Relaxed point defects in GaSnO3 (P-31m)

Each is one defect in a periodic cell, named by the atoms that it adds and removes. Nearby atoms may have rearranged, and its site needn't be the most stable one. Unless it was free, the lattice is the bulk crystal's, which may come from another functional.

One interstitial O atom (Ga16O49Sn16, charge +4, atomic moments summing to 1.7 μB), loosely relaxed in r2SCAN:
81
Lattice="-5.1096 -8.8501 0 -10.2192 0 0 0 0 -12.9984" pbc="T T T"
Ga -5.038 -5.914 -12.94
Ga -10.146 -2.941 -12.939
O -11.107 -7.282 -11.954
O -5.995 -1.574 -11.954
O -6.066 -7.286 -11.869
O -13.585 -6.073 -11.937
O -8.53 -6.003 -11.926
O -10.894 -4.418 -11.925
O -5.784 -4.437 -11.925
O -3.418 -2.85 -11.925
O -8.476 -2.78 -11.936
O -0.949 -1.564 -11.87
O -3.174 -0.004 -11.721
Sn -12.726 -4.448 -11.169
Sn -7.616 -4.407 -11.169
Sn -5.125 -0.003 -11.126
O -8.167 -0.021 -11.003
Sn -1.339 -0.001 -10.756
O -14.169 -8.758 -10.181
O -1.51 -0.001 -8.823
Sn -7.682 -4.416 -8.414
Sn -2.573 -4.436 -8.415
Sn -5.122 -0.002 -8.352
O -4.127 -7.142 -7.802
O -9.233 -1.708 -7.808
O -9.312 -7.28 -7.574
O -11.845 -5.976 -7.608
O -6.819 -6.012 -7.604
O -9.486 -4.482 -7.612
O -4.376 -4.37 -7.611
O -6.733 -2.875 -7.611
O -1.71 -2.843 -7.599
O -4.201 -1.573 -7.574
Sn -10.173 -0.001 -7.558
O -6.939 0 -7.601
Ga -5.112 -5.856 -6.655
Ga -10.218 -2.996 -6.657
Ga -12.768 -7.329 -6.594
Ga -7.657 -1.522 -6.596
Ga -10.267 -5.872 -6.478
Ga -5.157 -2.979 -6.478
Ga -7.797 -7.217 -6.432
Ga -2.686 -1.633 -6.431
O -5.969 -7.561 -5.875
O -0.856 -1.286 -5.879
O -8.658 -0.001 -5.716
O -3.245 0 -5.493
O -11.186 -7.267 -5.406
O -3.549 -6.074 -5.438
O -5.882 -4.491 -5.44
O -10.991 -4.36 -5.439
O -8.659 -2.776 -5.44
O -6.074 -1.584 -5.406
O -8.641 -5.977 -5.308
O -3.531 -2.872 -5.307
Sn -12.814 -4.52 -4.675
Sn -7.706 -4.33 -4.674
Sn -5.116 0 -4.699
Sn -5.143 -8.848 -4.522
Sn -7.588 -4.476 -1.918
Sn -12.697 -4.378 -1.914
Sn -5.085 -0.004 -1.889
Sn -0.012 -0.005 -1.663
O -11.719 -5.961 -1.209
O -6.609 -2.895 -1.209
O -9.279 -7.301 -1.065
O -6.629 -6.036 -1.147
O -4.26 -4.463 -1.065
O -9.371 -4.392 -1.066
O -11.737 -2.817 -1.145
O -4.168 -1.554 -1.063
O -1.878 -0.002 -1.096
O -14.353 -7.318 -0.998
O -9.239 -1.543 -1.002
O -6.934 -0.003 -1.041
Ga -12.625 -7.227 -0.171
Ga -7.513 -1.629 -0.172
Ga -7.629 -7.289 -0.092
Ga -2.518 -1.563 -0.09
Ga -10.136 -5.857 -0.021
Ga -5.025 -2.998 -0.02

One interstitial O atom (Ga16O49Sn16, charge -2), loosely relaxed in r2SCAN:
81
Lattice="-5.1096 -8.8501 0 -10.2192 0 0 0 0 -12.9984" pbc="T T T"
O -11.093 -7.374 -12.099
O -13.683 -6.067 -12.055
O -10.932 -4.479 -12.052
O -8.576 -6.066 -11.955
O -5.863 -4.491 -11.958
O -3.418 -2.967 -12.014
O -11.096 -1.612 -11.958
O -8.374 -0.051 -11.955
O -6.015 -7.315 -11.944
O -8.575 -2.893 -11.944
O -6.009 -1.629 -11.922
O -3.281 -0.057 -11.923
Sn -7.681 -4.483 -11.173
Sn -10.192 -0.034 -11.174
Sn -5.117 -0.022 -11.167
Sn -12.689 -4.613 -11.097
O -11.961 -5.882 -9.595
Sn -10.284 -8.775 -8.368
Sn -5.122 -8.824 -8.351
Sn -7.71 -4.42 -8.352
Sn -2.57 -4.438 -8.41
O -6.983 -8.83 -7.647
O -6.805 -6.016 -7.6
O -6.775 -2.811 -7.647
O -9.302 -1.558 -7.6
O -4.246 -1.529 -7.607
O -12.075 -8.751 -7.526
O -4.227 -7.281 -7.495
O -9.41 -7.211 -7.526
O -4.414 -4.47 -7.513
O -9.494 -4.423 -7.496
O -11.837 -2.855 -7.515
O -12.109 -5.609 -6.859
Ga -7.719 -7.381 -6.515
Ga -5.116 -2.961 -6.535
Ga -7.663 -1.45 -6.516
Ga -2.572 -1.492 -6.535
Ga -5.171 -5.896 -6.443
Ga -10.224 -2.915 -6.444
Ga -12.844 -7.352 -6.329
Ga -10.233 -5.845 -6.328
O -6.116 -7.275 -5.405
O -5.923 -4.398 -5.424
O -3.467 -2.879 -5.431
O -8.557 -2.784 -5.407
O -6.025 -1.594 -5.432
O -0.924 -1.513 -5.425
O -3.302 -0.022 -5.431
O -11.151 -7.272 -5.273
O -8.577 -6.041 -5.339
O -8.393 -0.034 -5.34
O -3.694 -6.154 -5.122
O -10.736 -4.321 -5.121
Sn -12.724 -4.545 -4.864
Sn -5.133 -8.802 -4.63
Sn -7.725 -4.397 -4.628
Sn -5.106 -0.042 -4.624
Sn -12.779 -4.457 -2.011
Sn -7.608 -4.467 -1.874
Sn -10.243 -0.089 -1.873
Sn -5.107 -0.042 -1.858
O -14.429 -7.348 -1.17
O -9.261 -7.296 -1.18
O -11.852 -6.059 -1.223
O -9.448 -4.471 -1.17
O -4.403 -4.474 -1.202
O -11.841 -2.87 -1.203
O -6.967 -0.072 -1.18
O -6.733 -6.082 -1.143
O -6.717 -2.878 -1.11
O -9.283 -1.656 -1.143
O -4.195 -1.622 -1.121
O -1.845 -0.066 -1.11
Ga -12.773 -7.41 -0.104
Ga -10.222 -5.936 -0.105
Ga -5.083 -5.944 -0.074
Ga -10.23 -3.015 -0.072
Ga -7.659 -7.437 -0.027
Ga -5.057 -3.022 -0.014
Ga -2.549 -1.577 -0.016
Ga -7.648 -1.53 -0.026

One interstitial O atom (Ga16O49Sn16, charge +3, atomic moments summing to 0.8 μB), loosely relaxed in r2SCAN:
81
Lattice="-5.1096 -8.8501 0 -10.2192 0 0 0 0 -12.9984" pbc="T T T"
Ga -10.141 -5.88 -12.969
Ga -5.032 -2.964 -12.968
O -5.967 -7.447 -12.095
O -0.857 -1.4 -12.095
O -13.815 -8.848 -11.853
O -11.094 -7.257 -11.867
O -13.606 -6.002 -11.936
O -8.488 -6.036 -11.912
O -5.761 -4.451 -11.899
O -10.871 -4.395 -11.898
O -8.498 -2.842 -11.935
O -3.379 -2.808 -11.91
O -5.984 -1.588 -11.866
O -8.217 -8.847 -11.665
Sn -12.714 -4.424 -11.151
Sn -10.189 -8.848 -11.104
Sn -7.605 -4.421 -11.15
Sn -6.323 -8.848 -10.694
O -14.248 -8.849 -10.597
O -1.491 -0.003 -8.789
Sn -12.797 -4.469 -8.399
Sn -7.687 -4.388 -8.399
Sn -5.085 -0.004 -8.339
O -14.334 -7.14 -7.83
O -9.223 -1.718 -7.832
O -11.828 -5.997 -7.606
O -6.829 -5.983 -7.613
O -9.495 -4.479 -7.615
O -4.385 -4.379 -7.614
O -6.716 -2.86 -7.608
O -1.721 -2.876 -7.609
O -6.886 -0.003 -7.573
O -9.29 -7.28 -7.55
O -4.179 -1.577 -7.549
Sn -10.155 -0.004 -7.46
Ga -5.115 -5.885 -6.663
Ga -10.224 -2.973 -6.663
Ga -12.776 -7.349 -6.596
Ga -7.666 -1.508 -6.598
Ga -10.254 -5.874 -6.472
Ga -5.144 -2.983 -6.472
Ga -7.762 -7.228 -6.413
Ga -2.651 -1.63 -6.412
O -5.959 -7.574 -5.909
O -0.848 -1.284 -5.908
O -8.679 -0.004 -5.76
O -3.536 -6.063 -5.46
O -8.645 -2.795 -5.463
O -3.259 -0.003 -5.471
O -11.186 -7.255 -5.389
O -5.868 -4.497 -5.437
O -10.977 -4.362 -5.436
O -6.075 -1.601 -5.388
O -8.626 -5.976 -5.3
O -3.517 -2.879 -5.3
Sn -12.8 -4.531 -4.677
Sn -7.69 -4.326 -4.676
Sn -5.123 -0.003 -4.704
Sn -0.032 -0.004 -4.354
Sn -10.264 -8.848 -1.903
Sn -12.692 -4.425 -1.928
Sn -7.581 -4.421 -1.929
O -7.034 -8.848 -1.182
O -14.304 -7.237 -1.077
O -11.73 -5.97 -1.138
O -6.659 -5.983 -1.127
O -9.378 -4.457 -1.092
O -4.27 -4.387 -1.092
O -11.769 -2.863 -1.127
O -6.621 -2.875 -1.138
O -9.195 -1.607 -1.076
O -12.032 -8.848 -0.952
O -9.337 -7.321 -1.042
O -4.228 -1.523 -1.039
Sn -5.126 -8.847 -0.657
Ga -7.67 -7.302 -0.156
Ga -2.561 -1.544 -0.155
Ga -12.634 -7.238 -0.068
Ga -7.525 -1.606 -0.067
Ga -5.01 -5.834 -0.036
Ga -10.12 -3.011 -0.036

One interstitial O atom (Ga16O49Sn16, charge -1, atomic moments summing to 0.7 μB), loosely relaxed in r2SCAN:
81
Lattice="-5.1096 -8.8501 0 -10.2192 0 0 0 0 -12.9984" pbc="T T T"
O -11.108 -7.347 -12.049
O -6.012 -7.328 -11.952
O -13.703 -6.093 -12.048
O -8.568 -6.071 -11.955
O -10.896 -4.473 -12.047
O -8.562 -2.901 -11.952
O -8.374 -0.058 -11.955
O -5.849 -4.499 -11.949
O -3.429 -2.945 -11.937
O -11.092 -1.627 -11.95
O -6.001 -1.636 -11.914
O -3.277 -0.065 -11.914
Sn -12.701 -4.589 -11.249
Sn -7.672 -4.489 -11.171
Sn -10.192 -0.042 -11.169
Sn -5.114 -0.026 -11.171
O -12.09 -5.656 -9.669
Sn -5.128 -8.82 -8.355
Sn -7.713 -4.413 -8.353
Sn -10.26 -8.819 -8.347
Sn -2.591 -4.402 -8.305
O -6.987 -8.827 -7.645
O -6.805 -6.007 -7.595
O -4.45 -4.454 -7.56
O -11.834 -2.818 -7.56
O -6.778 -2.806 -7.645
O -9.312 -1.554 -7.596
O -4.224 -1.571 -7.614
O -12.065 -8.749 -7.534
O -4.22 -7.272 -7.509
O -9.416 -7.222 -7.534
O -9.509 -4.426 -7.51
O -12.087 -5.653 -6.903
Ga -7.719 -7.377 -6.519
Ga -5.174 -5.904 -6.451
Ga -5.133 -2.957 -6.522
Ga -10.218 -2.916 -6.452
Ga -2.57 -1.476 -6.522
Ga -7.669 -1.446 -6.52
Ga -12.842 -7.36 -6.33
Ga -10.23 -5.854 -6.332
O -3.454 -2.905 -5.46
O -6.108 -7.281 -5.411
O -5.912 -4.401 -5.429
O -8.557 -2.794 -5.412
O -6.025 -1.581 -5.436
O -0.929 -1.525 -5.43
O -3.316 -0.017 -5.435
O -11.159 -7.262 -5.259
O -8.576 -6.037 -5.346
O -8.401 -0.035 -5.346
O -3.677 -6.129 -5.152
O -10.769 -4.326 -5.153
Sn -12.729 -4.539 -4.797
Sn -5.138 -8.813 -4.627
Sn -7.717 -4.399 -4.629
Sn -5.116 -0.03 -4.614
Sn -12.772 -4.465 -1.984
Sn -7.613 -4.47 -1.885
Sn -10.236 -0.084 -1.886
Sn -5.088 -0.073 -1.859
O -14.42 -7.348 -1.179
O -9.266 -7.325 -1.159
O -11.851 -6.059 -1.19
O -6.737 -6.084 -1.151
O -9.45 -4.479 -1.179
O -4.379 -4.471 -1.157
O -11.851 -2.888 -1.157
O -9.276 -1.651 -1.151
O -6.939 -0.08 -1.16
O -6.713 -2.886 -1.113
O -4.18 -1.646 -1.092
O -1.837 -0.073 -1.113
Ga -12.771 -7.431 -0.105
Ga -5.098 -5.96 -0.083
Ga -10.203 -5.949 -0.105
Ga -10.202 -3.009 -0.083
Ga -7.653 -7.444 -0.025
Ga -5.076 -3.025 -0.004
Ga -2.535 -1.561 -0.005
Ga -7.642 -1.536 -0.025

Ga in place of one Sn atom (Ga17O48Sn15, charge +1), loosely relaxed in r2SCAN:
80
Lattice="-5.1096 -8.8501 0 -10.2192 0 0 0 0 -12.9984" pbc="T T T"
Ga -12.763 -7.373 -12.968
Ga -7.67 -7.369 -12.968
Ga -10.218 -5.901 -12.995
Ga -5.111 -5.892 -12.969
Ga -10.22 -2.96 -12.968
Ga -5.109 -2.95 -12.995
Ga -7.653 -1.478 -12.967
Ga -2.561 -1.482 -12.968
O -11.134 -7.264 -11.888
O -5.995 -7.315 -11.9
O -13.683 -6.003 -11.915
O -8.579 -6.013 -11.889
O -10.94 -4.426 -11.888
O -5.831 -4.426 -11.889
O -8.574 -2.847 -11.913
O -3.471 -2.837 -11.888
O -6.024 -1.587 -11.887
O -11.105 -1.537 -11.9
O -8.442 -0.001 -11.899
O -3.289 -0.001 -11.913
Ga -10.217 -0.001 -11.64
Sn -12.775 -4.429 -11.155
Sn -7.665 -4.423 -11.155
Sn -5.105 0 -11.146
Sn -12.768 -4.418 -8.372
Sn -7.657 -4.436 -8.373
Sn -5.119 -0.001 -8.38
O -14.356 -7.168 -7.741
O -9.247 -1.684 -7.742
O -1.942 -0.002 -7.741
O -9.353 -7.267 -7.577
O -11.833 -5.97 -7.576
O -6.755 -6 -7.563
O -9.469 -4.469 -7.576
O -4.36 -4.384 -7.577
O -11.867 -2.856 -7.56
O -6.724 -2.884 -7.577
O -4.243 -1.585 -7.576
O -6.921 -0.001 -7.561
Sn -10.218 -0.001 -7.423
Ga -7.722 -7.374 -6.556
Ga -12.742 -7.328 -6.556
Ga -5.082 -5.85 -6.557
Ga -10.191 -3.003 -6.556
Ga -7.633 -1.525 -6.557
Ga -2.612 -1.479 -6.556
Ga -10.218 -5.902 -6.452
Ga -5.109 -2.951 -6.452
O -5.906 -7.471 -5.655
O -11.015 -1.382 -5.654
O -8.626 -0.001 -5.655
O -11.164 -7.275 -5.374
O -13.697 -6.027 -5.41
O -8.556 -6.033 -5.374
O -5.826 -4.457 -5.375
O -10.934 -4.397 -5.374
O -8.587 -2.825 -5.409
O -3.447 -2.818 -5.374
O -6.054 -1.578 -5.374
O -3.262 -0.001 -5.409
Sn -12.781 -4.441 -4.63
Sn -7.672 -4.411 -4.628
Sn -5.092 -0.001 -4.626
Sn 0 -0.001 -4.441
Sn -12.772 -4.425 -1.836
Sn -7.662 -4.427 -1.837
Sn -5.109 -0.001 -1.84
Sn -10.218 -0.001 -1.732
O -9.302 -7.265 -1.085
O -14.4 -7.246 -1.107
O -11.857 -6.014 -1.085
O -6.745 -6.016 -1.075
O -9.495 -4.425 -1.085
O -4.386 -4.426 -1.085
O -11.855 -2.836 -1.074
O -6.748 -2.839 -1.085
O -9.29 -1.607 -1.106
O -4.192 -1.587 -1.084
O -6.942 -0.001 -1.074
O -1.853 0 -1.108

Ga in place of one Sn atom (Ga17O48Sn15, charge -1), loosely relaxed in r2SCAN:
80
Lattice="-5.1096 -8.8501 0 -10.2192 0 0 0 0 -12.9984" pbc="T T T"
Ga -12.796 -7.397 -12.965
Ga -7.634 -7.388 -12.965
Ga -10.216 -5.901 -12.983
Ga -5.112 -5.932 -12.965
Ga -5.108 -2.952 -12.983
Ga -10.221 -2.922 -12.966
Ga -7.686 -1.457 -12.966
Ga -2.525 -1.466 -12.965
O -11.14 -7.263 -11.883
O -5.986 -7.33 -11.919
O -13.676 -5.994 -11.902
O -8.576 -6.019 -11.882
O -10.936 -4.422 -11.883
O -5.826 -4.432 -11.882
O -8.567 -2.859 -11.902
O -3.467 -2.834 -11.883
O -6.03 -1.59 -11.882
O -11.096 -1.524 -11.92
O -8.46 -0.002 -11.919
O -3.298 -0.002 -11.901
Ga -10.217 -0.002 -11.292
Sn -12.769 -4.419 -11.134
Sn -7.658 -4.434 -11.134
Sn -5.117 -0.002 -11.134
Sn 0 0 -8.535
Sn -7.667 -4.42 -8.359
Sn -2.558 -4.432 -8.355
Sn -5.102 -0.001 -8.357
O -9.301 -7.263 -7.6
O -4.217 -7.304 -7.578
O -11.858 -6.016 -7.6
O -6.755 -6.001 -7.595
O -9.498 -4.423 -7.602
O -4.389 -4.427 -7.601
O -6.749 -2.836 -7.601
O -1.646 -2.849 -7.596
O -4.19 -1.588 -7.6
O -9.326 -1.548 -7.577
O -6.928 0 -7.596
O -1.786 0 -7.578
Ga -12.793 -7.383 -6.515
Ga -7.648 -7.388 -6.515
Ga -10.219 -5.9 -6.501
Ga -5.107 -5.921 -6.515
Ga -5.11 -2.95 -6.501
Ga -10.217 -2.931 -6.516
Ga -7.683 -1.467 -6.516
Ga -2.538 -1.462 -6.516
O -11.138 -7.266 -5.413
O -6.036 -7.245 -5.378
O -8.577 -6.012 -5.413
O -3.464 -6 -5.413
O -10.943 -4.422 -5.412
O -5.834 -4.429 -5.413
O -8.574 -2.85 -5.415
O -3.468 -2.837 -5.413
O -6.028 -1.584 -5.413
O -0.926 -1.605 -5.379
O -8.367 -0.001 -5.378
O -3.292 0 -5.413
Sn -0.001 0 -4.675
Sn -7.661 -4.431 -4.644
Sn -2.551 -4.418 -4.645
Sn -5.118 0.001 -4.643
Sn -12.779 -4.44 -1.832
Sn -7.669 -4.416 -1.829
Sn -10.216 -0.001 -1.841
Sn -5.092 -0.003 -1.832
O -9.294 -7.265 -1.075
O -14.401 -7.249 -1.125
O -11.858 -6.022 -1.074
O -6.754 -6.001 -1.074
O -9.499 -4.421 -1.076
O -4.389 -4.433 -1.075
O -11.864 -2.855 -1.074
O -6.749 -2.833 -1.075
O -9.292 -1.605 -1.125
O -4.183 -1.591 -1.075
O -6.921 -0.002 -1.074
O -1.848 -0.002 -1.124

Ga in place of one O atom (Ga17O47Sn16, charge +1), loosely relaxed in r2SCAN:
80
Lattice="-5.1096 -8.8501 0 -10.2192 0 0 0 0 -12.9984" pbc="T T T"
Ga -7.598 -7.377 -12.966
Ga -5.08 -5.91 -12.981
Ga -10.187 -2.918 -12.989
Ga -2.477 -1.452 -12.965
O -11.149 -7.272 -11.956
O -8.486 -2.834 -11.992
O -6.007 -1.553 -11.994
O -8.379 -8.844 -11.921
O -5.976 -7.26 -11.914
O -13.61 -6.033 -11.95
O -8.552 -6.004 -11.908
O -10.903 -4.423 -11.925
O -5.785 -4.398 -11.917
O -3.417 -2.835 -11.917
O -11.057 -1.547 -11.921
Sn -14.957 -8.819 -11.378
Sn -10.202 -8.837 -11.173
Sn -12.731 -4.429 -11.165
Sn -7.617 -4.422 -11.167
Ga -7.775 -1.422 -9.094
Sn -5.302 -8.744 -8.521
Sn -10.178 -8.801 -8.385
Sn -7.712 -4.512 -8.383
Sn -2.601 -4.412 -8.364
O -9.33 -7.209 -7.614
O -11.923 -6.026 -7.626
O -6.781 -6.048 -7.592
O -9.536 -4.406 -7.621
O -4.445 -4.406 -7.629
O -6.884 -2.818 -7.628
O -1.677 -2.821 -7.618
O -4.256 -1.574 -7.603
O -9.297 -1.485 -7.614
O -6.96 -0.067 -7.642
O -7.03 -8.83 -7.532
O -4.28 -7.302 -7.527
Ga -12.853 -7.364 -6.516
Ga -7.72 -7.371 -6.457
Ga -10.288 -5.885 -6.523
Ga -5.147 -5.892 -6.502
Ga -10.259 -2.931 -6.54
Ga -5.154 -2.935 -6.524
Ga -2.602 -1.469 -6.501
Ga -7.73 -1.467 -6.296
O -11.188 -7.296 -5.473
O -10.996 -4.416 -5.45
O -5.915 -4.397 -5.474
O -8.453 -8.849 -5.385
O -8.656 -6.002 -5.413
O -3.514 -5.981 -5.405
O -8.654 -2.853 -5.374
O -3.519 -2.829 -5.429
O -6.059 -1.588 -5.383
O -0.939 -1.574 -5.433
O -13.522 -8.816 -5.339
O -6.099 -7.208 -5.344
Sn -5.179 -8.82 -4.665
Sn -2.591 -4.399 -4.662
Sn -10.271 -8.83 -4.62
Sn -7.712 -4.449 -4.644
Sn -5.11 -8.845 -1.9
Sn -7.628 -4.477 -1.895
Sn -12.728 -4.349 -1.896
Sn -10.153 -8.846 -1.839
O -11.772 -5.954 -1.198
O -6.646 -2.88 -1.217
O -12.03 -8.841 -1.07
O -6.918 -8.837 -1.111
O -14.367 -7.306 -1.081
O -9.258 -7.251 -1.095
O -6.695 -6.02 -1.108
O -9.438 -4.392 -1.103
O -4.312 -4.449 -1.089
O -11.793 -2.799 -1.12
O -4.128 -1.59 -1.113
O -9.243 -1.531 -1.091
Ga -12.681 -7.255 -0.167
Ga -7.555 -1.586 -0.179
Ga -10.156 -5.87 -0.027
Ga -5.027 -2.962 -0.033

Ga in place of one O atom (Ga17O47Sn16, charge +3), loosely relaxed in r2SCAN:
80
Lattice="-5.1096 -8.8501 0 -10.2192 0 0 0 0 -12.9984" pbc="T T T"
O -11.048 -7.259 -11.98
O -6.004 -7.215 -11.966
O -13.543 -5.994 -11.978
O -8.48 -5.969 -11.972
O -10.862 -4.382 -11.959
O -5.754 -4.397 -11.952
O -3.384 -2.797 -11.958
O -11.125 -1.575 -11.978
O -5.97 -1.527 -11.96
O -8.446 -2.759 -11.943
O -8.181 -8.813 -11.741
Sn -10.147 -8.824 -11.15
Sn -12.685 -4.377 -11.184
Sn -7.58 -4.386 -11.171
Sn -6.24 -8.822 -10.873
Ga -12.919 -7.596 -9.187
Sn -7.728 -4.496 -8.393
Sn -2.625 -4.392 -8.398
Sn -5.069 -0.112 -8.355
Sn -0.215 -0.137 -8.262
O -12.092 -8.843 -7.669
O -14.427 -7.404 -7.709
O -12.043 -6.151 -7.746
O -9.579 -4.507 -7.67
O -9.366 -1.661 -7.671
O -9.384 -7.328 -7.603
O -6.814 -6.096 -7.641
O -4.44 -4.502 -7.626
O -6.833 -2.898 -7.621
O -1.699 -2.836 -7.631
O -4.248 -1.71 -7.609
O -2.047 -0.07 -7.597
Ga -10.286 -5.972 -6.57
Ga -10.289 -3.031 -6.553
Ga -7.754 -7.423 -6.479
Ga -5.192 -5.949 -6.549
Ga -5.2 -3.027 -6.528
Ga -7.748 -1.556 -6.539
Ga -2.652 -1.544 -6.445
Ga -12.844 -7.438 -6.331
O -11.089 -4.521 -5.565
O -6.04 -7.386 -5.523
O -5.909 -4.496 -5.454
O -8.677 -2.908 -5.455
O -6.11 -1.614 -5.467
O -11.194 -7.303 -5.413
O -8.659 -6.057 -5.433
O -3.576 -6.07 -5.422
O -3.569 -2.909 -5.413
O -0.965 -1.64 -5.446
O -8.474 -0.095 -5.441
O -3.36 -0.055 -5.373
Sn -7.736 -4.473 -4.7
Sn -2.639 -4.481 -4.679
Sn -5.19 -0.064 -4.666
Sn -0.075 -0.082 -4.627
Sn -7.561 -4.424 -1.954
Sn -10.191 -8.813 -1.885
Sn -12.671 -4.37 -1.941
Sn -15.275 -8.817 -1.834
O -6.598 -5.982 -1.202
O -11.683 -5.945 -1.236
O -11.717 -2.803 -1.212
O -6.589 -2.844 -1.23
O -6.903 -8.815 -1.122
O -9.242 -7.268 -1.1
O -9.347 -4.358 -1.102
O -4.244 -4.409 -1.106
O -4.148 -1.504 -1.071
O -12.022 -8.816 -1.025
O -14.315 -7.296 -1.024
O -9.207 -1.483 -1.016
Ga -7.573 -7.261 -0.151
Ga -12.603 -7.191 -0.174
Ga -7.502 -1.591 -0.168
Ga -2.469 -1.519 -0.155
Ga -5.002 -5.874 -0.004
Ga -10.096 -5.826 -0.039
Ga -5.001 -2.954 -0.03
Ga -10.109 -2.901 -0.001

Ga in place of one O atom (Ga17O47Sn16, charge +5), loosely relaxed in r2SCAN:
80
Lattice="-5.1096 -8.8501 0 -10.2192 0 0 0 0 -12.9984" pbc="T T T"
Ga -7.702 -7.316 -12.911
Ga -12.829 -7.227 -12.927
Ga -5.176 -5.895 -12.935
O -0.945 -1.527 -12.113
O -5.882 -4.376 -11.983
O -8.587 -2.772 -12.001
O -3.486 -2.766 -12.011
O -6.05 -1.593 -11.977
O -8.633 -5.918 -11.881
O -10.964 -4.372 -11.944
O -6.104 -7.226 -11.85
O -3.504 -5.949 -11.839
O -3.032 -0.025 -11.652
Sn -5.062 -0.031 -11.296
Sn -2.583 -4.294 -11.186
Sn -7.672 -4.324 -11.148
O -11.912 -7.696 -11.032
Sn -1.077 -0.063 -10.799
Ga -12.499 -7.506 -9.245
Sn -4.752 -0.124 -8.5
Sn -7.615 -4.434 -8.414
Sn -2.575 -4.292 -8.423
O -14.113 -7.404 -8.241
Sn -0.151 -0.021 -8.113
O -11.856 -8.763 -7.951
O -11.902 -6.094 -8.016
O -9.266 -7.279 -7.66
O -6.688 -6.047 -7.699
O -4.38 -4.43 -7.652
O -9.275 -1.595 -7.663
O -2.092 -0.095 -7.743
O -9.441 -4.461 -7.649
O -6.721 -2.872 -7.58
O -11.819 -2.815 -7.611
O -4.141 -1.703 -7.533
Ga -7.645 -7.408 -6.602
Ga -10.11 -5.934 -6.592
Ga -5.1 -5.843 -6.606
Ga -10.187 -3.002 -6.566
Ga -7.649 -1.554 -6.558
Ga -12.682 -7.413 -6.53
Ga -5.098 -2.984 -6.463
Ga -2.547 -1.539 -6.408
O -5.682 -7.633 -6.056
O -13.657 -6.063 -5.629
O -10.987 -4.529 -5.596
O -8.317 -0.029 -5.589
O -11.082 -7.264 -5.526
O -8.479 -6.067 -5.462
O -11.062 -1.601 -5.474
O -6.004 -1.539 -5.463
O -8.316 -8.84 -5.359
O -5.807 -4.506 -5.416
O -8.584 -2.858 -5.436
O -3.455 -2.912 -5.361
Sn -10.176 -8.828 -4.69
Sn -12.748 -4.528 -4.697
Sn -7.658 -4.437 -4.696
Sn -10.1 -0.077 -4.654
Sn -7.616 -4.442 -1.96
Sn -12.78 -4.488 -1.911
Sn -10.394 -8.828 -1.803
Sn -5.21 -8.796 -1.799
O -6.694 -2.826 -1.268
O -7.1 -8.755 -1.168
O -9.46 -4.412 -1.194
O -11.856 -2.868 -1.233
O -9.308 -1.525 -1.153
O -6.835 -6.04 -1.097
O -4.373 -4.485 -1.113
O -4.261 -1.526 -1.118
O -11.81 -6.031 -1.003
O -4.249 -7.319 -0.907
O -12.172 -8.781 -0.819
O -9.734 -7.63 -0.28
Ga -7.633 -1.617 -0.169
Ga -2.564 -1.507 -0.202
Ga -5.1 -2.97 -0.084
Ga -10.228 -2.893 -0.089
Ga -10.163 -5.71 -0.028

Ga in place of one O atom (Ga17O47Sn16, charge +2, atomic moments summing to 0.7 μB), loosely relaxed in r2SCAN:
80
Lattice="-5.1096 -8.8501 0 -10.2192 0 0 0 0 -12.9984" pbc="T T T"
Ga -7.562 -7.433 -12.973
Ga -5.02 -5.97 -12.974
Ga -10.137 -2.967 -12.961
Ga -2.45 -1.506 -12.958
O -11.102 -7.311 -11.975
O -8.436 -2.868 -11.965
O -5.979 -1.616 -11.96
O -5.922 -7.327 -11.903
O -13.555 -6.109 -11.936
O -8.496 -6.063 -11.912
O -10.858 -4.476 -11.919
O -5.738 -4.467 -11.917
O -3.377 -2.892 -11.917
O -11.038 -1.62 -11.861
O -3.223 -0.043 -11.909
Sn -12.689 -4.486 -11.163
Sn -7.572 -4.477 -11.176
Sn -9.931 -0.052 -11.235
Sn -5.056 -0.028 -11.195
Ga -7.859 -1.316 -9.051
Sn -5.415 -8.639 -8.468
Sn -10.172 -8.754 -8.397
Sn -7.747 -4.501 -8.401
Sn -2.636 -4.369 -8.376
O -6.965 -2.714 -7.773
O -9.334 -1.401 -7.695
O -7.001 -0.035 -7.731
O -9.363 -7.158 -7.608
O -11.963 -5.98 -7.621
O -6.814 -6.033 -7.601
O -9.568 -4.363 -7.636
O -4.486 -4.354 -7.647
O -1.72 -2.775 -7.619
O -4.282 -1.53 -7.595
O -7.122 -8.784 -7.511
O -4.315 -7.24 -7.538
Ga -10.303 -2.899 -6.567
Ga -12.89 -7.305 -6.525
Ga -10.328 -5.843 -6.527
Ga -5.188 -5.836 -6.507
Ga -5.176 -2.884 -6.548
Ga -2.64 -1.436 -6.471
Ga -7.768 -7.321 -6.417
Ga -7.763 -1.416 -6.31
O -6.008 -4.326 -5.56
O -11.224 -7.283 -5.498
O -11.026 -4.371 -5.457
O -0.945 -1.517 -5.465
O -13.562 -8.769 -5.381
O -8.485 -8.812 -5.356
O -8.705 -5.953 -5.405
O -3.56 -5.929 -5.411
O -8.688 -2.806 -5.425
O -3.56 -2.796 -5.415
O -6.096 -1.545 -5.429
O -6.123 -7.165 -5.337
Sn -2.616 -4.363 -4.659
Sn -10.311 -8.802 -4.61
Sn -5.203 -8.774 -4.648
Sn -7.764 -4.394 -4.648
Sn -7.573 -4.542 -1.881
Sn -12.681 -4.365 -1.893
Sn -10.18 -0.039 -1.875
Sn -5.006 -0.042 -1.84
O -11.712 -5.976 -1.224
O -6.593 -2.942 -1.216
O -9.212 -7.297 -1.103
O -6.636 -6.088 -1.111
O -4.255 -4.506 -1.075
O -9.375 -4.426 -1.083
O -11.736 -2.83 -1.099
O -4.101 -1.635 -1.103
O -1.766 -0.045 -1.087
O -14.315 -7.374 -1.042
O -9.21 -1.538 -1.008
O -6.875 -0.043 -1.048
Ga -12.611 -7.271 -0.201
Ga -7.495 -1.657 -0.182
Ga -10.102 -5.91 -0.031
Ga -4.982 -3.023 -0.022
